Relaxed crystal structures

CsGeF3 (P21/m), relaxed in r2SCAN:
{"group": "P2_1/m", "cell": {"a": 5.211, "b": 6.001, "c": 7.688, "beta": 108.62}, "sites": [["Cs", "2e", 0.1573, 0.25, 0.2948], ["Ge", "2e", 0.4286, 0.25, 0.8585], ["F", "2e", 0.7805, 0.25, 0.8581], ["F", "4f", 0.3302, 0.0321, 0.6822]]}

RbCdF3 (I4/mcm), relaxed in r2SCAN:
{"group": "I4/mcm", "cell": {"a": 6.212, "c": 8.869}, "sites": [["Rb", "4b", 0, 0.5, 0.25], ["Cd", "4c", 0, 0, 0], ["F", "4a", 0, 0, 0.25], ["F", "8h", 0.219, 0.719, 0]]}

NaCdF3 (Cmcm), relaxed in r2SCAN:
{"group": "Cmcm", "cell": {"a": 3.235, "b": 10.534, "c": 7.89}, "sites": [["Na", "4c", 0, 0.2521, 0.25], ["Cd", "4a", 0, 0, 0], ["F", "4c", 0, 0.9046, 0.25], ["F", "8f", 0, 0.637, 0.4292]]}

RbHgF3 (P63/mmc), relaxed in r2SCAN:
{"group": "P6_3/mmc", "cell": {"a": 4.273, "c": 13.268}, "sites": [["Rb", "2a", 0, 0, 0], ["Hg", "2c", "1/3", "2/3", 0.25], ["F", "2b", 0, 0, 0.25], ["F", "4f", "1/3", "2/3", 0.0949]]}

NaHgF3 (P42/mmc), relaxed in r2SCAN:
{"group": "P4_2/mmc", "cell": {"a": 4.688, "c": 9.264}, "sites": [["Na", "2e", 0, 0, 0.25], ["Hg", "2c", 0, 0.5, 0], ["F", "2a", 0, 0, 0], ["F", "4i", 0, 0.5, 0.2204]]}

RbHgF3 (R-3c), relaxed in r2SCAN:
{"group": "R-3c", "cell": {"a": 6.886, "c": 15.826}, "sites": [["Rb", "6b", 0, 0, 0], ["Hg", "6a", 0, 0, 0.25], ["F", "18e", 0.3067, 0, 0.25]]}

RbCdF3 (R-3), relaxed in r2SCAN:
{"group": "R-3", "cell": {"a": 6.079, "c": 17.829}, "sites": [["Rb", "6c", 0, 0, 0.3657], ["Cd", "6c", 0, 0, 0.1587], ["F", "18f", 0.3186, 0.0697, 0.2384]]}

CsCdF3 (P63/mmc), relaxed in r2SCAN:
{"group": "P6_3/mmc", "cell": {"a": 4.058, "c": 15.177}, "sites": [["Cs", "2a", 0, 0, 0], ["Cd", "2c", "1/3", "2/3", 0.25], ["F", "2b", 0, 0, 0.25], ["F", "4f", "1/3", "2/3", 0.1134]]}

RbCdF3 (Cmmm), relaxed in r2SCAN:
{"group": "Cmmm", "cell": {"a": 13.044, "b": 6.087, "c": 4.363}, "sites": [["Rb", "4h", 0.3605, 0, 0.5], ["Cd", "4g", 0.1249, 0, 0], ["F", "4i", 0, 0.2523, 0], ["F", "4e", 0.25, 0.25, 0], ["F", "4h", 0.1414, 0, 0.5]]}

RbCdF3 (P63mc), relaxed in r2SCAN:
{"group": "P6_3mc", "cell": {"a": 6.15, "c": 5.959}, "sites": [["Rb", "2b", "1/3", "2/3", 0.65], ["Cd", "2a", 0, 0, 0.0313], ["F", "6c", 0.156, 0.844, 0.2823]]}

NaCdF3 (R-3), relaxed in r2SCAN:
{"group": "R-3", "cell": {"a": 5.748, "c": 15}, "sites": [["Na", "6c", 0, 0, 0.3569], ["Cd", "6c", 0, 0, 0.1458], ["F", "18f", 0.2993, 0.0076, 0.2478]]}
